Relaxed surfaces of ZnGaAgTe3 (C2221)

Miller indices refer to the conventional cell with roughly a = 18.1 Å, b = 6.2 Å, c = 6.2 Å. A slab's termination, or an adsorbate's site, needn't be the most stable one. Unless it was free, the lattice is the bulk crystal's, which may come from another functional.

A (310) slab (6 Ag, 6 Ga, 18 Te and 6 Zn atoms), relaxed in r2SCAN+rVV10:
36
Lattice="6.1849 0 0 0 13.0908 0 0 0 25.4067" pbc="T T F"
Te 4.721 7.585 6.643
Te 4.505 2.9 7.14
Te 4.641 11.759 7.272
Ag 5.666 5.312 7.78
Ga 5.792 9.509 7.834
Zn 5.833 0.878 8.027
Ag 3.535 7.327 9.108
Ga 3.195 3.034 9.367
Te 1.672 5.189 9.431
Zn 3.085 11.632 9.406
Te 1.742 0.801 9.513
Te 1.58 9.454 9.507
Ag 6.152 0.695 11.621
Te 4.688 3.021 11.553
Ga 0.121 5.113 11.572
Te 4.804 7.285 11.582
Te 4.605 11.519 11.602
Zn 0.108 9.47 11.734
Zn 3.201 7.179 13.673
Ag 3.06 2.863 13.785
Te 1.513 5.129 13.805
Te 1.712 9.363 13.825
Ga 3.213 11.535 13.835
Te 1.596 0.537 13.853
Te 4.834 2.756 15.894
Te 4.672 7.194 15.9
Ga 0.102 0.523 16.04
Zn 6.177 5.017 16.001
Te 4.764 11.459 15.975
Ag 0.442 9.321 16.299
Zn 2.741 2.679 17.38
Ga 2.7 7.14 17.573
Ag 2.574 11.336 17.627
Te 1.549 4.889 18.135
Te 1.412 0.657 18.267
Te 1.629 9.063 18.763

A (310) slab (6 Ag, 6 Ga, 18 Te and 6 Zn atoms), relaxed in r2SCAN+rVV10:
36
Lattice="6.1849 0 0 0 13.0908 0 0 0 25.4333" pbc="T T F"
Te 1.862 9.319 6.845
Te 1.291 5.106 7.033
Te 1.439 0.456 7.239
Ag 2.619 2.885 7.827
Zn 2.698 7.062 7.855
Ga 2.78 11.44 7.907
Ag 0.264 9.176 9.082
Ga 0.017 0.606 9.447
Zn 0.187 4.915 9.359
Te 4.762 2.776 9.513
Te 4.69 7.037 9.514
Te 4.811 11.431 9.477
Te 1.527 0.554 11.611
Zn 3.162 2.655 11.619
Te 1.703 4.857 11.565
Te 1.592 9.118 11.574
Ga 3.201 7.031 11.688
Ag 3.127 11.4 11.684
Ag 0.034 4.765 13.75
Ga 0.109 9.133 13.746
Zn 0.07 0.418 13.814
Te 4.619 2.519 13.822
Te 4.684 7.046 13.86
Te 4.795 11.308 13.868
Te 1.669 0.297 15.921
Te 1.597 9.128 15.92
Ga 3.109 2.467 15.986
Te 1.719 4.733 15.956
Zn 3.279 11.25 16.075
Ag 3.357 6.988 16.351
Ga 5.873 4.725 17.526
Ag 5.712 0.189 17.606
Zn 5.79 9.102 17.578
Te 4.531 2.618 18.195
Te 4.383 11.058 18.4
Te 4.955 6.845 18.588

A (011) slab (10 Ag, 10 Ga, 30 Te and 10 Zn atoms), relaxed in r2SCAN+rVV10:
60
Lattice="8.8171 0 0 0 18.1679 0 0 0 23.4148" pbc="T T F"
Te 4.519 9.166 6.64
Te 8.719 3.214 6.7
Te 4.207 14.996 7.147
Te 8.709 8.918 7.308
Te 0.046 15.1 7.272
Te 4.364 3.036 7.374
Ga 6.489 10.166 7.83
Zn 1.974 4.14 7.86
Zn 6.705 4.217 7.898
Ag 2.321 10.122 7.87
Ag 6.475 16.233 7.917
Ga 2.19 16.294 7.984
Ag 4.34 7.984 9.114
Ag 8.686 2.022 9.166
Te 6.524 12.211 9.412
Zn 4.334 13.731 9.448
Te 2.071 0.21 9.497
Te 2.164 6.148 9.489
Zn 8.755 13.698 9.482
Te 6.541 0.19 9.581
Ga 4.33 1.601 9.565
Te 6.541 6.177 9.585
Ga 8.78 7.578 9.554
Te 2.151 12.219 9.596
Te 4.265 3.184 11.709
Te 8.75 3.184 11.706
Zn 6.508 4.625 11.707
Zn 2.099 4.726 11.707
Te 4.225 9.114 11.692
Te 8.791 9.114 11.723
Ga 2.099 10.679 11.707
Ag 6.508 10.666 11.707
Te 4.414 15.163 11.7
Te 8.601 15.163 11.714
Ag 2.099 16.68 11.707
Ga 6.508 16.79 11.707
Te 6.475 0.19 13.834
Ga 8.685 1.601 13.849
Te 6.474 6.177 13.83
Te 2.048 12.219 13.819
Te 2.128 0.21 13.918
Te 2.034 6.148 13.926
Ga 4.236 7.578 13.861
Zn 4.261 13.698 13.933
Te 6.492 12.211 14.003
Zn 8.681 13.731 13.966
Ag 4.329 2.022 14.249
Ag 8.676 7.984 14.3
Ga 2.008 16.294 15.431
Zn 6.311 4.217 15.517
Ag 1.877 10.122 15.544
Ag 6.541 16.233 15.498
Zn 2.224 4.14 15.555
Ga 6.526 10.166 15.584
Te 8.651 3.036 16.041
Te 4.306 8.918 16.106
Te 4.153 15.1 16.143
Te 8.809 14.996 16.268
Te 4.297 3.214 16.715
Te 8.496 9.166 16.774

A (100) slab (4 Ag, 4 Ga, 12 Te and 4 Zn atoms), relaxed in r2SCAN+rVV10:
24
Lattice="6.1849 0 0 0 6.2841 0 0 0 32.4406" pbc="T T F"
Te 4.317 1.612 8.503
Te 1.868 4.672 8.503
Zn 0 0 8.675
Ag 0 3.142 9.915
Ga 3.092 0 10.208
Te 1.5 1.518 11.663
Te 4.685 4.766 11.663
Ga 0 0 13.197
Ag 3.092 3.142 13.228
Te 4.717 1.528 14.754
Te 1.468 4.756 14.754
Zn 3.092 0 16.183
Zn 0 3.142 16.257
Te 1.624 1.614 17.686
Te 4.561 4.67 17.686
Ag 0 0 19.213
Ga 3.092 3.142 19.244
Te 4.592 1.624 20.777
Te 1.593 4.66 20.777
Ga 0 3.142 22.232
Ag 3.092 0 22.526
Zn 3.092 3.142 23.766
Te 1.225 1.53 23.938
Te 4.96 4.754 23.938

A (201) slab (4 Ag, 4 Ga, 12 Te and 4 Zn atoms), relaxed in r2SCAN+rVV10 with the first 10 atoms held:
24
Lattice="6.2841 0 0 -3.142 10.9896 0 0 0 24.105" pbc="T T F"
Te -1.504 7.832 10.141
Ga 0 9.945 10.573
Te 1.612 1.073 10.882
Zn 3.142 3.155 11.455
Te 1.53 5.23 11.793
Ag 3.142 7.39 12.312
Te 1.504 9.572 12.697
Ag 0 0.765 13.082
Te 4.672 2.925 13.602
Zn 0 5 13.94
Te 0.908 6.147 7.233
Ag 2.998 4.823 7.996
Te 1.337 10.354 8.358
Ag 2.637 7.886 8.469
Zn 5.852 1.213 9.352
Te 4.795 3.603 9.448
Ga 0.077 5.766 9.646
Te -1.434 7.118 14.459
Ga 0.058 9.312 14.904
Ga 2.639 2.492 15.107
Te 1.462 0.27 15.481
Zn 2.673 6.836 15.798
Te 1.447 4.533 16.122
Te 1.659 8.902 16.845

A (510) slab (8 Ag, 8 Ga, 24 Te and 8 Zn atoms), relaxed in r2SCAN+rVV10:
48
Lattice="6.1849 0 0 0 18.1474 0 0 0 28.6653" pbc="T T F"
Te 1.677 4.652 7.55
Zn 3.219 2.983 8.521
Te 1.372 8.692 8.792
Ga 2.686 6.517 8.991
Te 4.763 1.252 9.266
Ag 6.178 3.588 9.662
Te 1.235 13.079 9.752
Ag 2.642 10.808 10.008
Te 4.783 5.973 10.343
Te 1.716 17.128 10.576
Ga 6.166 8.177 10.98
Zn 2.657 14.781 11.013
Ga 3.229 0.895 11.443
Te 4.732 10.235 11.62
Te 1.662 3.056 11.851
Zn 0.171 12.36 11.984
Ag 3.098 5.322 12.459
Te 4.652 14.337 12.623
Ag 0.228 16.53 12.785
Te 1.503 7.509 13.014
Te 4.742 0.477 13.547
Zn 3.096 9.569 13.589
Ga 0.104 2.561 13.926
Te 1.671 11.714 14.114
Te 4.763 4.647 14.552
Ga 3.196 13.8 14.739
Zn 0.003 6.792 15.077
Te 1.65 15.884 15.119
Te 4.595 8.852 15.651
Ag 3.32 17.979 15.881
Te 1.559 2.024 16.043
Ag 0.006 11.039 16.207
Zn 3.264 4.001 16.682
Te 4.755 13.306 16.815
Te 1.639 6.127 17.045
Ga 0.136 15.467 17.222
Zn 5.75 1.581 17.652
Ga 3.074 8.185 17.685
Te 4.809 17.381 18.09
Te 1.69 10.389 18.322
Ag 5.734 5.554 18.657
Te 4.328 3.282 18.914
Ag 3.086 12.774 19.003
Te 1.67 15.11 19.4
Ga 5.778 9.844 19.674
Te 4.464 7.67 19.873
Zn 0.127 13.379 20.144
Te 4.77 11.709 21.116
